Relaxed structures from a DFT study of COH adsorbed on Si-terminated CoSi2(111)

They can include metastable forms and reference structures, such as a clean host or a free molecule. Learned potentials proposed many of the starting structures, and made any amorphous part.

A slab (CCo36HOSi72), relaxed in rev-vdW-DF2 with the first 54 atoms held:
111
Lattice="11.3475 0 0 -5.6737 9.8272 0 0 0 27.5" pbc="T T F"
Si 0 2.184 6
Si 3.783 2.184 6
Si 7.565 2.184 6
Si -1.891 5.46 6
Si 1.891 5.46 6
Si 5.674 5.46 6
Si -3.782 8.735 6
Si 0 8.735 6
Si 3.783 8.735 6
Co 1.891 1.092 6.772
Co 5.674 1.092 6.772
Co 9.456 1.092 6.772
Co 0 4.368 6.772
Co 3.783 4.368 6.772
Co 7.565 4.368 6.772
Co -1.891 7.643 6.772
Co 1.891 7.643 6.772
Co 5.674 7.643 6.772
Si 0 0 7.544
Si 3.783 0 7.544
Si 7.565 0 7.544
Si -1.891 3.276 7.544
Si 1.891 3.276 7.544
Si 5.674 3.276 7.544
Si -3.783 6.552 7.544
Si 0 6.552 7.544
Si 3.783 6.552 7.544
Si 1.891 1.092 9.088
Si 5.674 1.092 9.088
Si 9.456 1.092 9.088
Si 0 4.368 9.088
Si 3.783 4.368 9.088
Si 7.565 4.368 9.088
Si -1.891 7.643 9.088
Si 1.891 7.643 9.088
Si 5.674 7.643 9.088
Co 0 0 9.861
Co 3.783 0 9.861
Co 7.565 0 9.861
Co -1.891 3.276 9.861
Co 1.891 3.276 9.861
Co 5.674 3.276 9.861
Co -3.783 6.552 9.861
Co 0 6.552 9.861
Co 3.783 6.552 9.861
Si 0 2.184 10.633
Si 3.783 2.184 10.633
Si 7.565 2.184 10.633
Si -1.891 5.46 10.633
Si 1.891 5.46 10.633
Si 5.674 5.46 10.633
Si -3.782 8.735 10.633
Si 0 8.735 10.633
Si 3.783 8.735 10.633
Si 5.688 3.25 12.196
Si -1.853 3.251 12.197
Si 1.916 3.258 12.176
Si -3.754 6.544 12.194
Si 0.026 6.532 12.188
Si 3.814 6.533 12.187
Si -5.642 9.816 12.191
Si -1.868 9.814 12.191
Si 1.919 9.81 12.189
Co 7.59 2.165 12.932
Co -1.867 5.444 12.934
Co 1.919 5.443 12.932
Co 5.702 5.442 12.931
Co -3.757 8.729 12.948
Co 0.024 8.72 12.929
Co 3.81 8.72 12.932
Co 0.04 2.166 12.965
Co 3.788 2.163 12.963
Si 5.691 1.083 13.708
Si 9.48 1.082 13.712
Si 0.026 4.359 13.706
Si 3.802 4.357 13.706
Si 7.586 4.351 13.706
Si -1.87 7.632 13.712
Si 1.912 7.638 13.697
Si 5.694 7.63 13.712
Si 1.91 1.075 13.769
Si 7.584 2.164 15.249
Si -1.869 5.443 15.245
Si 5.688 5.442 15.242
Si 1.907 5.497 15.222
Si 0.023 8.718 15.234
Si 3.795 8.717 15.237
Si 0.049 2.174 15.28
Si 3.765 2.175 15.277
Si -3.765 8.728 15.266
Co 5.677 1.085 16.007
Co 9.482 1.084 16.013
Co 0.032 4.364 16.006
Co 3.784 4.364 16.006
Co 7.582 4.354 16.012
Co -1.883 7.624 16.018
Co 1.906 7.649 16.009
Co 5.698 7.622 16.018
Co 1.904 1.04 16.237
Si 7.575 0.006 16.694
Si -1.88 3.27 16.676
Si 5.685 3.271 16.667
Si 7.576 6.523 16.693
Si 0.012 6.552 16.678
Si 3.794 6.55 16.676
Si -1.81 9.766 16.697
Si 5.615 9.764 16.7
Si 1.906 3.427 16.83
C 1.901 1.861 17.832
O 1.903 1.613 19.119
H 1.901 0.641 19.282

A slab (CCo36HOSi72), relaxed in rev-vdW-DF2 with the first 54 atoms held:
111
Lattice="11.3475 0 0 -5.6737 9.8272 0 0 0 27.5" pbc="T T F"
Si 0 2.184 6
Si 3.783 2.184 6
Si 7.565 2.184 6
Si -1.891 5.46 6
Si 1.891 5.46 6
Si 5.674 5.46 6
Si -3.782 8.735 6
Si 0 8.735 6
Si 3.783 8.735 6
Co 1.891 1.092 6.772
Co 5.674 1.092 6.772
Co 9.456 1.092 6.772
Co 0 4.368 6.772
Co 3.783 4.368 6.772
Co 7.565 4.368 6.772
Co -1.891 7.643 6.772
Co 1.891 7.643 6.772
Co 5.674 7.643 6.772
Si 0 0 7.544
Si 3.783 0 7.544
Si 7.565 0 7.544
Si -1.891 3.276 7.544
Si 1.891 3.276 7.544
Si 5.674 3.276 7.544
Si -3.783 6.552 7.544
Si 0 6.552 7.544
Si 3.783 6.552 7.544
Si 1.891 1.092 9.088
Si 5.674 1.092 9.088
Si 9.456 1.092 9.088
Si 0 4.368 9.088
Si 3.783 4.368 9.088
Si 7.565 4.368 9.088
Si -1.891 7.643 9.088
Si 1.891 7.643 9.088
Si 5.674 7.643 9.088
Co 0 0 9.861
Co 3.783 0 9.861
Co 7.565 0 9.861
Co -1.891 3.276 9.861
Co 1.891 3.276 9.861
Co 5.674 3.276 9.861
Co -3.783 6.552 9.861
Co 0 6.552 9.861
Co 3.783 6.552 9.861
Si 0 2.184 10.633
Si 3.783 2.184 10.633
Si 7.565 2.184 10.633
Si -1.891 5.46 10.633
Si 1.891 5.46 10.633
Si 5.674 5.46 10.633
Si -3.782 8.735 10.633
Si 0 8.735 10.633
Si 3.783 8.735 10.633
Si -1.86 3.258 12.187
Si 1.92 3.277 12.196
Si 5.703 3.26 12.189
Si -3.752 6.539 12.188
Si 0.028 6.539 12.176
Si 3.805 6.539 12.191
Si -5.653 9.807 12.194
Si -1.851 9.807 12.197
Si 1.917 9.806 12.191
Co 0.029 2.168 12.931
Co 3.811 2.172 12.932
Co 7.591 2.168 12.932
Co -1.863 5.444 12.932
Co 5.699 5.447 12.929
Co -3.757 8.723 12.934
Co 3.8 8.717 12.949
Co 1.911 5.466 12.963
Co 0.036 8.71 12.965
Si 1.916 1.082 13.706
Si 5.693 1.077 13.711
Si 9.478 1.081 13.712
Si 0.019 4.357 13.706
Si 3.799 4.358 13.708
Si 7.579 4.353 13.697
Si -1.871 7.626 13.706
Si 5.694 7.631 13.712
Si 1.915 7.636 13.769
Si 0.022 2.18 15.242
Si 3.808 2.178 15.249
Si 7.586 2.183 15.237
Si -1.916 5.428 15.222
Si 5.7 5.449 15.234
Si -3.758 8.725 15.246
Si 1.89 5.479 15.277
Si 0.032 8.698 15.279
Si 3.797 8.725 15.266
Co 1.911 1.085 16.012
Co 5.693 1.075 16.012
Co 9.486 1.083 16.019
Co 0.003 4.369 16.007
Co 3.789 4.369 16.007
Co 7.567 4.352 16.009
Co -1.873 7.619 16.006
Co 5.694 7.647 16.018
Co 1.941 7.659 16.237
Si 0.03 0.005 16.693
Si 7.59 0.084 16.7
Si -1.885 3.268 16.676
Si 1.9 3.269 16.667
Si 5.673 3.265 16.694
Si -3.777 6.542 16.678
Si 3.875 6.512 16.697
Si -1.881 9.821 16.676
Si -0.124 6.463 16.83
C 1.228 7.256 17.833
O 1.438 7.387 19.119
H 2.277 7.878 19.281

A slab (CCo36HOSi72), relaxed in rev-vdW-DF2 with the first 54 atoms held:
111
Lattice="11.3475 0 0 -5.6737 9.8272 0 0 0 27.5" pbc="T T F"
Si 0 2.184 6
Si 3.783 2.184 6
Si 7.565 2.184 6
Si -1.891 5.46 6
Si 1.891 5.46 6
Si 5.674 5.46 6
Si -3.782 8.735 6
Si 0 8.735 6
Si 3.783 8.735 6
Co 1.891 1.092 6.772
Co 5.674 1.092 6.772
Co 9.456 1.092 6.772
Co 0 4.368 6.772
Co 3.783 4.368 6.772
Co 7.565 4.368 6.772
Co -1.891 7.643 6.772
Co 1.891 7.643 6.772
Co 5.674 7.643 6.772
Si 0 0 7.544
Si 3.783 0 7.544
Si 7.565 0 7.544
Si -1.891 3.276 7.544
Si 1.891 3.276 7.544
Si 5.674 3.276 7.544
Si -3.783 6.552 7.544
Si 0 6.552 7.544
Si 3.783 6.552 7.544
Si 1.891 1.092 9.088
Si 5.674 1.092 9.088
Si 9.456 1.092 9.088
Si 0 4.368 9.088
Si 3.783 4.368 9.088
Si 7.565 4.368 9.088
Si -1.891 7.643 9.088
Si 1.891 7.643 9.088
Si 5.674 7.643 9.088
Co 0 0 9.861
Co 3.783 0 9.861
Co 7.565 0 9.861
Co -1.891 3.276 9.861
Co 1.891 3.276 9.861
Co 5.674 3.276 9.861
Co -3.783 6.552 9.861
Co 0 6.552 9.861
Co 3.783 6.552 9.861
Si 0 2.184 10.633
Si 3.783 2.184 10.633
Si 7.565 2.184 10.633
Si -1.891 5.46 10.633
Si 1.891 5.46 10.633
Si 5.674 5.46 10.633
Si -3.782 8.735 10.633
Si 0 8.735 10.633
Si 3.783 8.735 10.633
Si -1.857 3.261 12.19
Si 1.916 3.261 12.175
Si 5.701 3.264 12.188
Si -3.748 6.531 12.194
Si 0.03 6.529 12.19
Si 3.798 6.528 12.196
Si -5.645 9.825 12.196
Si -1.867 9.81 12.188
Si 1.922 9.81 12.187
Co 3.806 2.17 12.93
Co 7.593 2.17 12.93
Co -1.858 5.441 12.949
Co 5.7 5.447 12.934
Co -3.758 8.719 12.934
Co 0.026 8.719 12.93
Co 3.807 8.721 12.935
Co 0.03 2.185 12.963
Co 1.905 5.433 12.963
Si 1.916 1.082 13.707
Si 5.7 1.077 13.698
Si 9.481 1.081 13.712
Si 3.803 4.351 13.707
Si 7.586 4.354 13.712
Si -1.869 7.632 13.712
Si 1.913 7.628 13.712
Si 5.692 7.633 13.711
Si 0.018 4.357 13.767
Si 3.842 2.149 15.22
Si 7.577 2.171 15.234
Si 5.687 5.449 15.246
Si -3.766 8.729 15.245
Si 0.017 8.731 15.234
Si 0.034 2.2 15.274
Si -1.867 5.445 15.268
Si 1.895 5.423 15.274
Si 3.795 8.728 15.254
Co 1.92 1.091 16.009
Co 5.704 1.075 16.009
Co 9.481 1.092 16.014
Co 3.798 4.343 16.009
Co 7.58 4.368 16.017
Co -1.884 7.63 16.017
Co 1.903 7.622 16.014
Co 5.689 7.634 16.018
Co -0.016 4.378 16.234
Si 9.391 3.237 16.707
Si 5.695 3.265 16.677
Si 3.797 6.543 16.675
Si 0.001 6.628 16.707
Si 7.562 6.553 16.7
Si -5.659 9.819 16.675
Si -1.872 9.814 16.677
Si 1.915 9.813 16.694
Si 2.033 3.193 16.812
C 0.68 3.982 17.832
O 0.393 4.161 19.105
H 1.081 3.765 19.682
